Relaxed structures from a DFT study of these cases:
- Os (P63/mmc)
- pseudomorphic Os on Pt(110)

They can include metastable forms and reference structures, such as a clean host or a free molecule. Learned potentials proposed many of the starting structures, and made any amorphous part.

Whole layers (OsPt11, net moment 0.5 μB), relaxed in r2SCAN+rVV10 with the first 3 atoms held:
12
Lattice="2.7759 0 0 0 3.9257 0 0 0 35.9" pbc="T T F"
Pt 0 0 2
Pt 1.388 1.963 3.388
Pt 0 0 4.776
Pt 1.388 1.963 6.177
Pt 0 0 7.554
Pt 1.388 1.963 8.957
Pt 0 0 10.33
Pt 1.388 1.963 11.74
Pt 2.776 0 13.117
Pt 1.388 1.963 14.499
Pt 0 0 16.087
Os 1.388 1.963 17.07

Whole layers (OsPt11), relaxed in PBEsol with the first 3 atoms held:
12
Lattice="2.7707 0 0 0 3.9184 0 0 0 35.8332" pbc="T T F"
Pt 0 0 1.996
Pt 1.385 1.959 3.382
Pt 0 0 4.767
Pt 1.385 1.959 6.16
Pt 0 0 7.535
Pt 1.385 1.959 8.934
Pt 0 0 10.302
Pt 1.386 1.959 11.704
Pt 0 0 13.088
Pt 1.386 1.959 14.445
Pt 0 0 16.087
Os 1.386 1.959 17.019

Whole layers (OsPt11), relaxed in rev-vdW-DF2 with the first 3 atoms held:
12
Lattice="2.7964 0 0 0 3.9547 0 0 0 36.1653" pbc="T T F"
Pt 0 0 2.015
Pt 1.398 1.977 3.413
Pt 0 0 4.811
Pt 1.398 1.977 6.22
Pt 0 0 7.606
Pt 1.398 1.977 9.019
Pt 0 0 10.399
Pt 1.399 1.977 11.816
Pt 0 0 13.212
Pt 1.399 1.977 14.581
Pt 0 0 16.248
Os 1.399 1.977 17.175

Whole layers (OsPt11), relaxed in RPBE with the first 3 atoms held:
12
Lattice="2.8235 0 0 0 3.993 0 0 0 36.5153" pbc="T T F"
Pt 0 0 2.034
Pt 1.412 1.997 3.446
Pt 0 0 4.858
Pt 1.413 1.997 6.282
Pt 0.001 0 7.681
Pt 1.413 1.997 9.108
Pt 0.001 0 10.5
Pt 1.413 1.997 11.935
Pt 0.001 0 13.34
Pt 1.413 1.997 14.726
Pt 0 0 16.429
Os 1.412 1.997 17.334

Whole layers (Os2Pt11, net moment 1.4 μB), relaxed in r2SCAN+rVV10 with the first 3 atoms held:
13
Lattice="2.7759 0 0 0 3.9257 0 0 0 35.9" pbc="T T F"
Pt 0 0 2
Pt 1.388 1.963 3.388
Pt 0 0 4.776
Pt 1.388 1.963 6.181
Pt 0 0 7.556
Pt 1.388 1.963 8.957
Pt 0.001 0 10.343
Pt 1.389 1.963 11.735
Pt 0 0 13.13
Pt 1.388 1.963 14.512
Pt 0 0 15.867
Os 1.388 1.963 17.384
Os 0 0 18.413

Whole layers (Os2Pt11), relaxed in PBEsol with the first 3 atoms held:
13
Lattice="2.7707 0 0 0 3.9184 0 0 0 35.8332" pbc="T T F"
Pt 0 0 1.996
Pt 1.385 1.959 3.382
Pt 0 0 4.767
Pt 1.385 1.959 6.163
Pt 0 0 7.539
Pt 1.385 1.959 8.934
Pt 0 0 10.318
Pt 1.385 1.959 11.706
Pt 0 0 13.096
Pt 1.385 1.959 14.478
Pt 2.77 0 15.829
Os 1.384 1.959 17.341
Os 2.769 0 18.372

Whole layers (Os2Pt11), relaxed in rev-vdW-DF2 with the first 3 atoms held:
13
Lattice="2.7964 0 0 0 3.9547 0 0 0 36.1653" pbc="T T F"
Pt 0 0 2.015
Pt 1.398 1.977 3.413
Pt 0 0 4.811
Pt 1.398 1.977 6.223
Pt 0 0 7.609
Pt 1.398 1.977 9.019
Pt 0 0 10.415
Pt 1.398 1.977 11.816
Pt 0 0 13.22
Pt 1.398 1.977 14.613
Pt 0 0 15.976
Os 1.398 1.977 17.508
Os 0 0 18.537

Whole layers (Os2Pt11), relaxed in RPBE with the first 3 atoms held:
13
Lattice="2.8235 0 0 0 3.993 0 0 0 36.5153" pbc="T T F"
Pt 0 0 2.034
Pt 1.412 1.997 3.446
Pt 0 0 4.858
Pt 1.411 1.997 6.285
Pt 2.822 0 7.682
Pt 1.41 1.997 9.108
Pt 2.821 0 10.516
Pt 1.409 1.997 11.93
Pt 2.821 0 13.351
Pt 1.408 1.997 14.754
Pt 2.82 0 16.129
Os 1.408 1.997 17.688
Os 2.82 0 18.701

Whole layers (Os2Pt11, net moment 1.3 μB), relaxed in r2SCAN+rVV10 with the first 3 atoms held:
13
Lattice="2.7759 0 0 0 3.9257 0 0 0 35.9" pbc="T T F"
Pt 0 0 2
Pt 1.388 1.963 3.388
Pt 0 0 4.776
Pt 1.388 1.963 6.179
Pt 2.775 0 7.555
Pt 1.387 1.963 8.956
Pt 2.774 0 10.341
Pt 1.386 1.963 11.732
Pt 2.774 0 13.127
Pt 1.386 1.963 14.508
Pt 2.775 0 15.864
Os 1.387 1.963 17.38
Os 2.775 0 18.41

Whole layers (Os2Pt11, net moment 1.9 μB), relaxed in r2SCAN+rVV10 with the first 3 atoms held:
13
Lattice="2.7759 0 0 0 3.9257 0 0 0 35.9" pbc="T T F"
Pt 0 0 2
Pt 1.388 1.963 3.388
Pt 0 0 4.776
Pt 1.388 1.963 6.176
Pt 0 0 7.557
Pt 1.388 1.963 8.951
Pt 0.001 0 10.336
Pt 1.388 1.963 11.729
Pt 0 0 13.117
Pt 1.388 1.963 14.519
Pt 0 0 15.948
Os 1.388 1.963 17.295
Os 1.388 0 18.611

Whole layers (Os3Pt11), relaxed in PBEsol with the first 3 atoms held:
14
Lattice="2.7707 0 0 0 3.9184 0 0 0 35.8332" pbc="T T F"
Pt 0 0 1.996
Pt 1.385 1.959 3.382
Pt 0 0 4.767
Pt 1.385 1.959 6.161
Pt 2.769 0 7.541
Pt 1.382 1.959 8.929
Pt 2.767 0 10.319
Pt 1.38 1.959 11.704
Pt 2.765 0 13.101
Pt 1.379 1.959 14.507
Pt 2.765 0 15.908
Os 1.379 1.959 17.227
Os 2.764 0 18.643
Os 1.379 1.959 19.705

Whole layers (Os3Pt11), relaxed in rev-vdW-DF2 with the first 3 atoms held:
14
Lattice="2.7964 0 0 0 3.9547 0 0 0 36.1653" pbc="T T F"
Pt 0 0 2.015
Pt 1.398 1.977 3.413
Pt 0 0 4.811
Pt 1.398 1.977 6.221
Pt 2.796 0 7.612
Pt 1.397 1.977 9.014
Pt 2.795 0 10.418
Pt 1.396 1.977 11.815
Pt 2.793 0 13.225
Pt 1.394 1.977 14.645
Pt 2.792 0 16.057
Os 1.394 1.977 17.384
Os 2.794 0 18.813
Os 1.397 1.977 19.874

Whole layers (Os3Pt11), relaxed in RPBE with the first 3 atoms held:
14
Lattice="2.8235 0 0 0 3.993 0 0 0 36.5153" pbc="T T F"
Pt 0 0 2.034
Pt 1.412 1.997 3.446
Pt 0 0 4.858
Pt 1.408 1.997 6.283
Pt 2.816 0 7.686
Pt 1.401 1.997 9.103
Pt 2.809 0 10.521
Pt 1.395 1.997 11.932
Pt 2.803 0 13.357
Pt 1.389 1.997 14.793
Pt 2.8 0 16.219
Os 1.388 1.997 17.552
Os 2.8 0 18.998
Os 1.389 1.997 20.047

Whole layers (Os3Pt11, net moment 1.8 μB), relaxed in r2SCAN+rVV10 with the first 3 atoms held:
14
Lattice="2.7759 0 0 0 3.9257 0 0 0 35.9" pbc="T T F"
Pt 0 0 2
Pt 1.388 1.963 3.388
Pt 0 0 4.776
Pt 1.387 1.963 6.176
Pt 2.774 0 7.558
Pt 1.384 1.963 8.952
Pt 2.771 0 10.339
Pt 1.384 1.963 11.738
Pt 2.773 0 13.117
Pt 1.385 1.963 14.537
Pt 2.77 0 15.968
Os 1.382 1.963 17.178
Os 1.38 0 18.771
Os 2.768 1.963 19.514

Whole layers (Os3Pt11, net moment 1.8 μB), relaxed in r2SCAN+rVV10 with the first 3 atoms held:
14
Lattice="2.7759 0 0 0 3.9257 0 0 0 35.9" pbc="T T F"
Pt 0 0 2
Pt 1.388 1.963 3.388
Pt 0 0 4.776
Pt 1.388 1.963 6.177
Pt 0 0 7.56
Pt 1.388 1.963 8.955
Pt 0 0 10.343
Pt 1.388 1.964 11.745
Pt 0 0.001 13.123
Pt 1.388 1.964 14.54
Pt 0 0.001 15.987
Os 1.388 1.964 17.165
Os 1.388 0.001 18.849
Os 1.388 1.964 20.103

Whole layers (Os3Pt11, net moment 2.6 μB), relaxed in r2SCAN+rVV10 with the first 3 atoms held:
14
Lattice="2.7759 0 0 0 3.9257 0 0 0 35.9" pbc="T T F"
Pt 0 0 2
Pt 1.388 1.963 3.388
Pt 0 0 4.776
Pt 1.388 1.963 6.177
Pt 0 0 7.549
Pt 1.388 1.963 8.948
Pt 0 0 10.322
Pt 1.388 1.963 11.719
Pt 0 0 13.099
Pt 1.388 1.963 14.523
Pt 0 0 15.862
Os 0 1.963 17.564
Os 1.388 0 18.49
Os 1.388 1.963 19.903

Whole layers (Os3Pt11, net moment 1.4 μB), relaxed in r2SCAN+rVV10 with the first 3 atoms held:
14
Lattice="2.7759 0 0 0 3.9257 0 0 0 35.9" pbc="T T F"
Pt 0 0 2
Pt 1.388 1.963 3.388
Pt 0 0 4.776
Pt 1.388 1.963 6.176
Pt 0 0 7.553
Pt 1.388 1.963 8.946
Pt 0 0 10.329
Pt 1.388 1.963 11.72
Pt 0 0 13.088
Pt 1.388 1.963 14.548
Pt 0 3.925 15.786
Os 0 1.962 17.428
Os 0 3.925 18.956
Os 1.388 1.962 19.717

Whole layers (Os3Pt11, net moment 1.8 μB), relaxed in r2SCAN+rVV10 with the first 3 atoms held:
14
Lattice="2.7759 0 0 0 3.9257 0 0 0 35.9" pbc="T T F"
Pt 0 0 2
Pt 1.388 1.963 3.388
Pt 0 0 4.776
Pt 1.389 1.963 6.177
Pt 0.002 0 7.558
Pt 1.391 1.963 8.951
Pt 0.003 0 10.345
Pt 1.391 1.963 11.733
Pt 0.006 0 13.133
Pt 1.395 1.963 14.543
Pt 0.007 0 15.945
Os 1.395 1.963 17.265
Os 0.007 0 18.688
Os 1.394 1.963 19.741

Whole layers (OsPt11, net moment 1.5 μB), relaxed in r2SCAN+rVV10 with the first 3 atoms held:
12
Lattice="2.7759 0 0 0 3.9257 0 0 0 35.9" pbc="T T F"
Pt 0 0 2
Pt 1.388 1.963 3.388
Pt 0 0 4.776
Pt 1.39 1.963 6.178
Pt 0.004 0.001 7.553
Pt 1.394 1.964 8.953
Pt 0.007 0.002 10.325
Pt 1.397 1.965 11.703
Pt 0.01 0.003 13.111
Pt 1.4 1.966 14.457
Os 0.013 0.003 15.842
Pt 1.401 1.966 17.084

Whole layers (OsPt11), relaxed in PBEsol with the first 3 atoms held:
12
Lattice="2.7707 0 0 0 3.9184 0 0 0 35.8332" pbc="T T F"
Pt 0 0 1.996
Pt 1.385 1.959 3.382
Pt 0 0 4.767
Pt 1.388 1.96 6.163
Pt 0.005 0.001 7.536
Pt 1.393 1.96 8.931
Pt 0.009 0.001 10.302
Pt 1.397 1.961 11.678
Pt 0.013 0.002 13.082
Pt 1.4 1.961 14.425
Os 0.015 0.002 15.813
Pt 1.401 1.961 17.044

Whole layers (OsPt11), relaxed in rev-vdW-DF2 with the first 3 atoms held:
12
Lattice="2.7964 0 0 0 3.9547 0 0 0 36.1653" pbc="T T F"
Pt 0 0 2.015
Pt 1.398 1.977 3.413
Pt 0 0 4.811
Pt 1.398 1.977 6.222
Pt 0 0 7.607
Pt 1.398 1.977 9.017
Pt 0 0 10.4
Pt 1.399 1.977 11.788
Pt 0.001 0 13.205
Pt 1.399 1.977 14.561
Os 0.002 0 15.954
Pt 1.401 1.977 17.204

Whole layers (OsPt11), relaxed in RPBE with the first 3 atoms held:
12
Lattice="2.8235 0 0 0 3.993 0 0 0 36.5153" pbc="T T F"
Pt 0 0 2.034
Pt 1.412 1.997 3.446
Pt 0 0 4.858
Pt 1.412 1.997 6.284
Pt 0 0 7.681
Pt 1.412 1.997 9.106
Pt 0 0 10.502
Pt 1.412 1.997 11.903
Pt 0 0 13.335
Pt 1.412 1.997 14.701
Os 0.001 0 16.102
Pt 1.413 1.997 17.36
